Relaxed crystal structures

Zr8O2N (P-3m1), relaxed in r2SCAN+rVV10:
{"group": "P-3m1", "cell": {"a": 6.794, "c": 5.064}, "sites": [["Zr", "2d", "1/3", "2/3", 0.2368], ["Zr", "6i", 0.157, 0.843, 0.7499], ["O", "2d", "1/3", "2/3", 0.7721], ["N", "1a", 0, 0, 0]]}

ZrMoGe (Pnma), relaxed in r2SCAN+rVV10:
{"group": "Pnma", "cell": {"a": 7.013, "b": 3.562, "c": 8.325}, "sites": [["Zr", "4c", 0.0484, 0.25, 0.1676], ["Mo", "4c", 0.1279, 0.25, 0.56], ["Ge", "4c", 0.2509, 0.25, 0.8615]]}

Zr3AlN (Cmcm), relaxed in r2SCAN+rVV10:
{"group": "Cmcm", "cell": {"a": 3.363, "b": 11.51, "c": 8.978}, "sites": [["Zr", "4c", 0, 0.0451, 0.25], ["Zr", "8f", 0, 0.3731, 0.0423], ["Al", "4c", 0, 0.7475, 0.25], ["N", "4a", 0, 0, 0]]}

Zr2NbGe2 (P4/mbm), relaxed in r2SCAN+rVV10:
{"group": "P4/mbm", "cell": {"a": 6.972, "c": 3.774}, "sites": [["Zr", "4g", 0.1738, 0.6738, 0], ["Nb", "2b", 0, 0, 0.5], ["Ge", "4h", 0.3708, 0.8708, 0.5]]}

TbZrSb (I4/mmm), relaxed in r2SCAN+rVV10:
{"group": "I4/mmm", "cell": {"a": 4.258, "c": 16.629}, "sites": [["Tb", "4e", 0, 0, 0.177], ["Zr", "4c", 0, 0.5, 0], ["Sb", "4e", 0, 0, 0.3675]]}

TbZrSb (I4/mmm), relaxed in PBEsol:
{"group": "I4/mmm", "cell": {"a": 4.217, "c": 16.489}, "sites": [["Tb", "4e", 0, 0, 0.1773], ["Zr", "4c", 0, 0.5, 0], ["Sb", "4e", 0, 0, 0.3674]]}

HfZr3N2 (P-3m1), relaxed in r2SCAN+rVV10:
{"group": "P-3m1", "cell": {"a": 6.514, "c": 5.229}, "sites": [["Hf", "2d", "1/3", "2/3", 0.2335], ["Zr", "6i", 0.1665, 0.8335, 0.7529], ["N", "1a", 0, 0, 0], ["N", "3e", 0.5, 0, 0]]}

HfZr3N2 (Amm2), relaxed in r2SCAN+rVV10:
{"group": "Amm2", "cell": {"a": 3.283, "b": 7.642, "c": 7.575}, "sites": [["Hf", "2a", 0, 0, 0.3], ["Zr", "2a", 0, 0, 0.7077], ["Zr", "4e", 0.5, 0.2962, 0.5035], ["N", "2a", 0, 0, 0.0061], ["N", "2b", 0.5, 0, 0.4988]]}

HfZr3N2 (R-3m), relaxed in r2SCAN+rVV10:
{"group": "R-3m", "cell": {"a": 6.438, "c": 15.969}, "sites": [["Hf", "6c", 0, 0, 0.2416], ["Zr", "18h", 0.1647, 0.8353, 0.0823], ["N", "3a", 0, 0, 0], ["N", "9d", 0.5, 0, 0.5]]}

HfZr3C2 (R-3m), relaxed in r2SCAN+rVV10:
{"group": "R-3m", "cell": {"a": 6.605, "c": 16.266}, "sites": [["Hf", "6c", 0, 0, 0.2414], ["Zr", "18h", 0.1592, 0.8408, 0.0845], ["C", "3a", 0, 0, 0], ["C", "9d", 0.5, 0, 0.5]]}
